Relaxed point defects in Sr3AlO4F (I4/mcm)

Each is one defect in a periodic cell, named by the atoms that it adds and removes. Nearby atoms may have rearranged, and its site needn't be the most stable one. Unless it was free, the lattice is the bulk crystal's, which may come from another functional.

O in place of one F atom (Al16F15O65Sr48, charge -1), relaxed in r2SCAN:
144
Lattice="-13.5076 0 0 0 -13.5076 0 -6.7538 -6.7538 11.1585" pbc="T T T"
Sr -11.319 -12.402 0
Sr -4.507 -12.375 0
Sr -7.896 -11.269 0
Sr -1.106 -11.32 0.001
F -10.122 -10.129 -0.001
F -3.379 -10.123 -0.001
Sr -12.375 -9.001 0
Sr -5.625 -9 0
Sr -9 -7.883 0.001
Sr -2.239 -7.896 0
F -6.754 -6.754 0.001
F 0 -6.754 0.001
Sr -11.269 -5.612 0
Sr -4.508 -5.625 0
Sr -7.883 -4.508 0
Sr -1.133 -4.508 0.001
F -10.128 -3.386 0
F -3.386 -3.38 0
Sr -12.401 -2.189 0.001
Sr -5.612 -2.239 0.001
Sr -9 -1.133 0.001
Sr -2.188 -1.107 0.001
F -6.754 0 0.001
O 0 -0.001 0.002
O -4.354 -14.463 1.661
O -9.153 -12.553 1.661
O -2.479 -12.484 1.68
O -5.796 -11.091 1.659
O -12.485 -11.029 1.681
O -14.463 -9.153 1.661
O -7.717 -9.165 1.657
O -11.09 -7.712 1.66
O -4.344 -7.718 1.658
O -9.164 -5.791 1.657
O -2.417 -5.796 1.659
O -12.553 -4.355 1.661
O -5.791 -4.344 1.658
O -1.024 -2.48 1.681
O -7.712 -2.418 1.66
O -11.028 -1.024 1.681
Sr -13.507 -13.507 2.638
Al -10.107 -13.518 2.795
Sr -6.754 -13.508 2.79
Al -3.4 -13.497 2.794
Al -13.498 -10.108 2.795
Sr -10.141 -10.144 2.776
Al -6.757 -10.127 2.793
Sr -3.365 -10.141 2.776
Sr -13.508 -6.754 2.79
Al -10.127 -6.751 2.793
Sr -6.754 -6.754 2.797
Al -3.381 -6.758 2.794
Al -13.518 -3.4 2.795
Sr -10.144 -3.367 2.776
Al -6.751 -3.381 2.794
Sr -3.367 -3.365 2.776
O -9.144 -14.461 3.941
O -2.426 -14.465 3.915
O -11.081 -12.55 3.915
O -4.363 -12.554 3.94
O -14.465 -11.081 3.915
O -7.718 -11.091 3.926
O -5.796 -9.165 3.929
O -12.554 -9.144 3.94
O -9.164 -7.711 3.929
O -2.417 -7.719 3.926
O -11.09 -5.789 3.925
O -4.343 -5.797 3.929
O -14.461 -4.363 3.941
O -7.711 -4.343 3.93
O -12.55 -2.427 3.915
O -5.789 -2.417 3.925
F -6.754 -6.754 5.54
Sr -7.883 -15.754 5.582
Sr -14.641 -15.745 5.566
Sr -11.271 -14.641 5.567
Sr -4.508 -14.637 5.577
F -13.507 -13.508 5.62
F -6.754 -13.508 5.581
Sr -15.745 -12.374 5.567
Sr -9 -12.379 5.578
Sr -12.374 -11.271 5.567
Sr -5.624 -11.262 5.582
F -10.131 -10.131 5.579
F -3.377 -10.131 5.579
Sr -14.637 -9 5.578
Sr -7.887 -8.991 5.593
Sr -11.262 -7.884 5.582
Sr -4.517 -7.888 5.593
F -13.508 -6.754 5.581
Sr -15.754 -5.625 5.582
Sr -8.991 -5.621 5.593
Sr -12.378 -4.508 5.578
Sr -5.62 -4.517 5.593
F -10.131 -3.377 5.579
F -3.377 -3.377 5.579
O -14.473 -17.844 7.234
O -7.712 -17.835 7.245
O -12.55 -15.919 7.23
O -5.8 -15.9 7.218
O -15.919 -14.466 7.23
O -9.172 -14.474 7.234
O -11.097 -12.55 7.23
O -17.844 -12.543 7.234
O -14.466 -11.097 7.231
O -7.708 -11.117 7.22
O -12.543 -9.172 7.233
O -5.796 -9.182 7.244
O -15.899 -7.709 7.22
O -9.182 -7.713 7.244
O -17.834 -5.797 7.244
O -11.116 -5.8 7.219
Sr -16.894 -16.898 8.383
Al -13.51 -16.881 8.366
Sr -10.118 -16.895 8.383
Al -6.744 -16.862 8.365
Al -16.881 -13.505 8.366
Sr -13.508 -13.508 8.362
Al -10.135 -13.511 8.366
Sr -6.754 -13.508 8.369
Al -6.764 -10.154 8.365
Sr -16.897 -10.121 8.384
Al -13.504 -10.135 8.366
Sr -10.12 -10.118 8.384
Al -16.862 -6.765 8.365
Sr -13.508 -6.754 8.37
Al -10.154 -6.744 8.365
Sr -6.755 -6.754 8.523
O -9.231 -19.24 9.479
O -19.239 -17.784 9.479
O -12.549 -17.844 9.5
O -14.47 -15.917 9.501
O -7.708 -15.907 9.498
O -17.844 -14.466 9.5
O -11.098 -14.471 9.502
O -9.171 -12.55 9.5
O -15.917 -12.545 9.502
O -12.545 -11.098 9.502
O -5.799 -11.109 9.498
O -14.465 -9.171 9.5
O -7.776 -9.232 9.479
O -17.783 -7.777 9.479
O -11.109 -7.708 9.498
O -15.907 -5.8 9.498
